Relaxed structures: Pmmn Cu3Sn(001) on I4/mmm Ba2ZrO4(001)

3 cells of Cu3Sn(001) on 4 of Ba2ZrO4(001), with [100] along [010]; the film is strained by +2.1% and −2.3% in the plane and +0.3% along its normal. The learned potential PET-MAD placed the film on the substrate, for up to three pairs of terminations. DFT then relaxed up to 6 Å on each side of the interface, with the rest of the substrate held and the rest of the film rigid, and the same atoms of each slab alone.

The interface (24 Ba, 54 Cu, 48 O, 18 Sn and 12 Zr atoms), relaxed in r2SCAN+rVV10:
156
Lattice="4.1816 0 0 0 16.7265 0 0 0 46.08" pbc="T T F"
O 4.17 0.004 6.705
O 4.17 4.186 6.705
O 4.17 8.367 6.705
O 4.17 12.549 6.705
Ba 2.094 2.093 6.824
Ba 2.094 6.275 6.824
Ba 2.094 10.457 6.824
Ba 2.094 14.638 6.824
Zr 4.179 0.002 8.77
O 4.175 2.093 8.775
O 2.086 4.179 8.773
Zr 4.179 4.184 8.77
O 4.175 6.275 8.775
O 2.086 8.36 8.773
Zr 4.179 8.366 8.77
O 4.175 10.456 8.775
O 2.086 12.542 8.773
Zr 4.179 12.547 8.77
O 4.175 14.638 8.775
O 2.086 16.724 8.773
Ba 2.088 2.091 10.778
Ba 2.088 6.273 10.778
Ba 2.088 10.454 10.778
Ba 2.088 14.636 10.778
O 4.176 0.008 10.92
O 4.176 4.19 10.92
O 4.176 8.371 10.92
O 4.176 12.553 10.92
O 2.091 2.091 13.383
O 2.091 6.272 13.383
O 2.091 10.454 13.383
O 2.091 14.636 13.383
Ba 0 0 13.519
Ba 0 4.182 13.519
Ba 0 8.363 13.519
Ba 0 12.545 13.519
O 2.091 0 15.501
O 0 2.091 15.501
Zr 2.091 2.091 15.501
O 2.091 4.182 15.501
O 0 6.272 15.501
Zr 2.091 6.272 15.501
O 2.091 8.363 15.501
O 0 10.454 15.501
Zr 2.091 10.454 15.501
O 2.091 12.545 15.501
O 0 14.636 15.501
Zr 2.091 14.636 15.501
Ba 0 0 17.484
Ba 0 4.182 17.484
Ba 0 8.363 17.484
Ba 0 12.545 17.484
O 2.091 2.091 17.62
O 2.091 6.272 17.62
O 2.091 10.454 17.62
O 2.091 14.636 17.62
O 0.002 0.096 20.122
O 0.002 4.084 20.122
O 0.002 8.403 20.082
O 0.002 12.502 20.082
Ba 2.093 6.293 20.234
Ba 2.093 10.453 20.229
Ba 2.093 14.613 20.234
Ba 2.093 2.09 20.253
O 0.002 6.263 22.079
O 0.002 14.642 22.079
O 2.093 0.015 22.236
Zr 0.002 4.186 22.205
O 2.093 4.163 22.236
Zr 0.002 8.369 22.21
O 2.093 8.385 22.181
Zr 0.002 12.536 22.21
O 2.093 12.52 22.181
Zr 0.002 16.72 22.205
O 0.002 10.453 22.305
O 0.002 2.089 22.379
Ba 2.094 6.388 24.149
Ba 2.094 14.517 24.149
Ba 2.094 2.089 24.3
O 0.003 4.339 24.347
O 0.003 8.17 24.275
Ba 2.094 10.452 24.253
O 0.003 12.736 24.274
O 0.003 16.567 24.347
Sn 0.004 4.685 26.483
Cu 0.003 7.684 26.496
Cu 0.003 13.223 26.497
Sn 0.004 16.222 26.484
Sn 0.003 10.454 27.053
Cu 0.004 2.09 27.191
Cu 2.095 6.205 27.348
Cu 2.095 14.702 27.349
Cu 2.094 0.703 27.507
Cu 2.095 3.477 27.507
Cu 2.094 8.737 27.455
Cu 2.094 12.17 27.456
Cu 0.004 6.263 28.789
Cu 0.004 14.645 28.789
Cu 0.004 0.531 29.087
Cu 0.004 3.65 29.086
Cu 0.004 8.867 29.055
Cu 0.004 12.04 29.055
Cu 2.095 10.453 29.387
Cu 2.095 4.92 29.653
Cu 2.095 15.988 29.654
Sn 2.095 2.091 29.801
Sn 2.095 7.588 29.881
Sn 2.095 13.319 29.882
Sn 0.005 10.452 31.314
Sn 0.004 4.913 31.385
Sn 0.005 15.992 31.385
Cu 0.005 2.09 31.583
Cu 0.005 7.703 31.604
Cu 0.004 13.203 31.604
Cu 2.095 0.722 32.235
Cu 2.096 3.457 32.239
Cu 2.095 6.297 32.235
Cu 2.096 9.033 32.239
Cu 2.095 11.873 32.235
Cu 2.096 14.608 32.239
Cu 0.004 0.669 33.728
Cu 0.004 3.51 33.729
Cu 0.004 6.244 33.728
Cu 0.004 9.085 33.729
Cu 0.004 11.82 33.728
Cu 0.004 14.661 33.729
Cu 2.095 4.878 34.41
Cu 2.095 10.453 34.41
Cu 2.095 16.029 34.41
Sn 2.095 2.089 34.602
Sn 2.095 7.665 34.602
Sn 2.095 13.241 34.602
Sn 0.006 4.876 36.118
Sn 0.006 10.451 36.118
Sn 0.006 16.027 36.118
Cu 0.004 2.09 36.361
Cu 0.004 7.665 36.361
Cu 0.004 13.241 36.361
Cu 2.095 0.762 36.973
Cu 2.096 3.414 36.974
Cu 2.095 6.337 36.973
Cu 2.096 8.989 36.974
Cu 2.095 11.913 36.973
Cu 2.096 14.565 36.974
Cu 0.005 0.66 38.493
Cu 0.004 3.516 38.496
Cu 0.005 6.236 38.493
Cu 0.004 9.091 38.496
Cu 0.005 11.811 38.493
Cu 0.004 14.667 38.496
Cu 2.095 4.875 38.993
Cu 2.095 10.45 38.993
Cu 2.095 16.026 38.993
Sn 2.093 2.089 39.423
Sn 2.093 7.665 39.423
Sn 2.093 13.241 39.423

The strained slab of Pmmn Cu3Sn(001) alone (54 Cu and 18 Sn atoms), relaxed in r2SCAN+rVV10:
72
Lattice="4.1816 0 0 0 16.7265 0 0 0 25.92" pbc="T T F"
Sn 0.008 4.88 6.385
Sn 0.008 10.455 6.385
Sn 0.008 16.03 6.385
Cu 0.008 2.091 6.945
Cu 0.008 7.667 6.945
Cu 0.008 13.242 6.945
Cu 2.099 0.69 7.441
Cu 2.099 3.493 7.441
Cu 2.099 6.265 7.441
Cu 2.099 9.069 7.441
Cu 2.099 11.841 7.441
Cu 2.099 14.644 7.441
Cu 0.008 0.599 8.91
Cu 0.008 3.584 8.909
Cu 0.008 6.174 8.91
Cu 0.008 9.16 8.909
Cu 0.008 11.75 8.91
Cu 0.008 14.735 8.909
Cu 2.099 4.879 9.598
Cu 2.099 10.454 9.598
Cu 2.099 16.03 9.598
Sn 2.099 2.091 9.778
Sn 2.099 7.667 9.778
Sn 2.099 13.242 9.778
Sn 0.008 4.877 11.325
Sn 0.008 10.453 11.325
Sn 0.008 16.028 11.325
Cu 0.008 2.09 11.531
Cu 0.008 7.666 11.531
Cu 0.008 13.241 11.531
Cu 2.099 0.722 12.196
Cu 2.1 3.458 12.199
Cu 2.099 6.298 12.196
Cu 2.1 9.033 12.199
Cu 2.099 11.873 12.196
Cu 2.1 14.609 12.199
Cu 0.008 0.669 13.689
Cu 0.008 3.51 13.69
Cu 0.008 6.245 13.689
Cu 0.008 9.086 13.69
Cu 0.008 11.82 13.689
Cu 0.008 14.661 13.69
Cu 2.099 4.878 14.37
Cu 2.099 10.453 14.37
Cu 2.099 16.029 14.37
Sn 2.099 2.09 14.562
Sn 2.099 7.665 14.562
Sn 2.099 13.241 14.562
Sn 0.009 4.876 16.079
Sn 0.009 10.452 16.079
Sn 0.009 16.027 16.079
Cu 0.007 2.09 16.322
Cu 0.007 7.666 16.322
Cu 0.007 13.241 16.322
Cu 2.099 0.762 16.934
Cu 2.1 3.414 16.935
Cu 2.099 6.338 16.934
Cu 2.1 8.99 16.935
Cu 2.099 11.913 16.934
Cu 2.1 14.565 16.935
Cu 0.008 0.661 18.454
Cu 0.008 3.516 18.457
Cu 0.008 6.236 18.454
Cu 0.008 9.092 18.457
Cu 0.008 11.812 18.454
Cu 0.008 14.667 18.457
Cu 2.099 4.875 18.953
Cu 2.099 10.451 18.953
Cu 2.099 16.026 18.953
Sn 2.097 2.09 19.384
Sn 2.097 7.665 19.384
Sn 2.097 13.241 19.384
